Relaxed structures: P63/mmc CuAlO2(10-10) on P42/mnm TiO2(100)

2 cells of CuAlO2(10-10) on 5 of TiO2(100), with [1-210] along [001]; the film is strained by +4.4% and +1.5% in the plane and −1.5% along its normal. The learned potential PET-MAD placed the film on the substrate, for up to three pairs of terminations. DFT then relaxed up to 6 Å on each side of the interface, with the rest of the substrate held and the rest of the film rigid, and the same atoms of each slab alone.

The strained slab of P63/mmc CuAlO2(10-10) alone (32 Al, 32 Cu and 64 O atoms), relaxed in r2SCAN+rVV10:
128
Lattice="2.9574 0 0 0 22.9374 0 0 0 32" pbc="T T F"
Cu 2.956 1.56 6.782
O 2.955 3.43 6.769
O 2.956 11.159 6.767
Cu 2.956 13.029 6.782
O 2.955 14.899 6.769
O 2.956 22.628 6.767
Al 1.477 4.182 7.548
Al 1.477 10.408 7.547
Al 1.477 15.651 7.548
Al 1.477 21.877 7.547
O 2.955 5.388 8.248
O 2.956 9.202 8.248
O 2.955 16.857 8.248
O 2.956 20.671 8.248
Cu 2.956 7.295 8.379
Cu 2.956 18.764 8.379
Cu 1.477 1.561 9.221
O 1.477 3.448 9.216
O 1.477 11.144 9.214
Cu 1.477 13.03 9.221
O 1.477 14.917 9.216
O 1.477 22.612 9.214
Al 2.956 4.461 9.95
Al 2.956 10.132 9.948
Al 2.956 15.929 9.95
Al 2.956 21.6 9.948
O 1.477 5.419 10.749
O 1.477 9.174 10.749
O 1.477 16.888 10.749
O 1.477 20.643 10.749
Cu 1.477 7.297 10.755
Cu 1.477 18.765 10.755
Cu 2.956 1.563 11.563
O 2.956 3.469 11.57
O 2.956 11.125 11.568
Cu 2.956 13.032 11.563
O 2.956 14.938 11.57
O 2.956 22.594 11.568
Al 1.477 4.431 12.375
Al 1.477 10.165 12.372
Al 1.477 15.899 12.375
Al 1.477 21.634 12.372
O 0 5.41 13.181
Cu 2.956 7.298 13.186
O 2.955 9.186 13.181
O 0 16.879 13.181
Cu 2.956 18.767 13.186
O 2.955 20.655 13.181
Cu 1.477 1.563 13.979
O 1.477 3.452 13.985
O 1.477 11.144 13.982
Cu 1.477 13.032 13.979
O 1.477 14.92 13.985
O 1.477 22.613 13.982
Al 2.956 4.431 14.792
Al 2.956 10.165 14.789
Al 2.956 15.899 14.792
Al 2.956 21.634 14.789
O 1.479 5.41 15.598
Cu 1.477 7.298 15.603
O 1.476 9.186 15.598
O 1.479 16.879 15.598
Cu 1.477 18.767 15.603
O 1.476 20.655 15.598
Cu 2.956 1.563 16.396
O 2.956 3.452 16.402
O 2.956 11.144 16.399
Cu 2.956 13.032 16.396
O 2.956 14.92 16.402
O 2.956 22.613 16.399
Al 1.477 4.431 17.209
Al 1.477 10.165 17.206
Al 1.477 15.899 17.209
Al 1.477 21.634 17.206
O 0 5.41 18.015
Cu 2.956 7.298 18.02
O 2.955 9.186 18.015
O 0 16.879 18.015
Cu 2.956 18.767 18.02
O 2.955 20.655 18.015
Cu 1.477 1.563 18.813
O 1.477 3.452 18.819
O 1.477 11.144 18.816
Cu 1.477 13.032 18.813
O 1.477 14.92 18.819
O 1.477 22.613 18.816
Al 2.956 4.431 19.626
Al 2.956 10.165 19.623
Al 2.956 15.899 19.626
Al 2.956 21.634 19.623
O 1.478 5.392 20.431
Cu 1.478 7.297 20.436
O 1.477 9.202 20.429
O 1.478 16.861 20.431
Cu 1.478 18.766 20.436
O 1.477 20.67 20.429
O 2.956 3.441 21.249
O 2.956 11.153 21.249
O 2.956 14.91 21.249
O 2.956 22.622 21.249
Cu 0 1.563 21.253
Cu 0 13.031 21.253
Al 1.477 4.401 22.053
Al 1.476 10.193 22.051
Al 1.477 15.869 22.053
Al 1.476 21.662 22.051
O 2.957 5.41 22.788
Cu 2.955 7.296 22.779
O 2.955 9.182 22.787
O 2.957 16.879 22.788
Cu 2.955 18.765 22.779
O 2.955 20.651 22.787
Cu 1.476 1.56 23.643
Cu 1.476 13.029 23.643
O 1.478 3.468 23.759
O 1.476 11.121 23.759
O 1.478 14.936 23.759
O 1.476 22.59 23.759
Al 2.955 4.67 24.464
Al 2.954 9.918 24.463
Al 2.955 16.138 24.464
Al 2.954 21.387 24.463
O 1.476 5.426 25.239
Cu 1.476 7.293 25.248
O 1.474 9.161 25.239
O 1.476 16.894 25.239
Cu 1.476 18.762 25.248
O 1.474 20.63 25.239
